Computed properties of Co2MnNiB2 (Fmm2)

This crystal was built from CoNiB (Fmmm; itself a constructed crystal) by replacing 50% of the Ni by Mn in an ordered pattern.

The geometry is from r2SCAN (our DFT code, 500 eV cutoff) under symmetry constraints. Values from the hybrid HSE06 (our DFT code), PBEsol (our DFT code) and the machine-learned potential MACE-MPA-0 follow a separate relaxation.

Computing times, on virtual CPUs of a shared AMD EPYC server
Method | k-points | One run
r2SCAN (our DFT code) | 13×13×13 | 2.6 min on 2 CPUs
PBEsol (our DFT code) | 13×13×13 | 2.7 min on 1 CPU
MN15-L (VASP) | 13×13×13 | not given
r2SCAN+rVV10 (our DFT code) | 13×13×13 | 98 s on 2 CPUs
HSE06 (our DFT code) | 11×11×11 | 61 s on 16 CPUs
MACE-MPA-0 | n/a | under 1 s on 1 CPU
PBEsol+DMFT (w2dynamics) | 12×12×12 | not given
One run is the wall time to compute the 6-atom cell from scratch, at fixed geometry with those k-points, plus any analysis of its bands, orbitals and charges, which differs between methods. DMFT's k-points and times are for primitive cells, which can have fewer atoms, and one run covers its bands and all the iterations of its loop.

r2SCAN tends to overstate a metal's moments. The formation energy's elemental references include antiferromagnetic fcc Mn. HSE06 tends to make a metal's bands too wide and its moments too large, so a GGA is often nearer to measurement. The density of states is a broadened average over interpolated bands, and can be 20% or more from the value at the Fermi level itself. The spins were started parallel, and another order may lie lower.

Orthorhombic, Fmm2 (No. 42), with a = 4.205 Å, b = 7.227 Å, c = 7.099 Å
B 8b (1/4, 1/4, 0.255)
Co 8c (0, 0.165, 0.000)
Mn 4a (0, 0, 0.660)
Ni 4a (0, 0, 0.328)

Property | r2SCAN | HSE06 | PBEsol | MACE-MPA-0
Formation energy (eV/atom) | −0.305 | −0.262 | −0.310 | −0.288
Spin moment per atom (μB) | 1.08 | 1.16 | 0.77 | n/a
Volume per atom (Å³) | 8.99 | 9.22 | 8.65 | 8.87
Bulk modulus (GPa) | n/a | n/a | 250 | 195
Density of states at E_F (states/eV per atom) | 0.29 | 0.14 | 1.00 | n/a
Shear modulus (GPa) | n/a | n/a | 110 | 112
Debye temperature from elasticity (K) | n/a | n/a | 597 | 601
Highest phonon at Γ (cm⁻¹) | 575 | 556 | 562 | 498

It has no band gap in r2SCAN. It has none in HSE06 either. Dynamical mean-field theory (PBEsol+DMFT in w2dynamics; U = 7.3 eV and J = 0.88 eV on Co d; U = 6 eV and J = 0.76 eV on Mn d; U = 8.5 eV and J = 0.93 eV on Ni d) describes the paramagnet at 600 K. Such results depend on U and J. The paramagnet is a bad metal, in which d electrons of Mn scatter too strongly to form quasiparticles, so it has no mass enhancement. It has unscreened d moments of up to 2.6 μB.

At 0 K, r2SCAN finds no imaginary vibration at the zone centre, though HSE06 finds it unstable, with imaginary vibration at the zone centre (down to 283i cm⁻¹).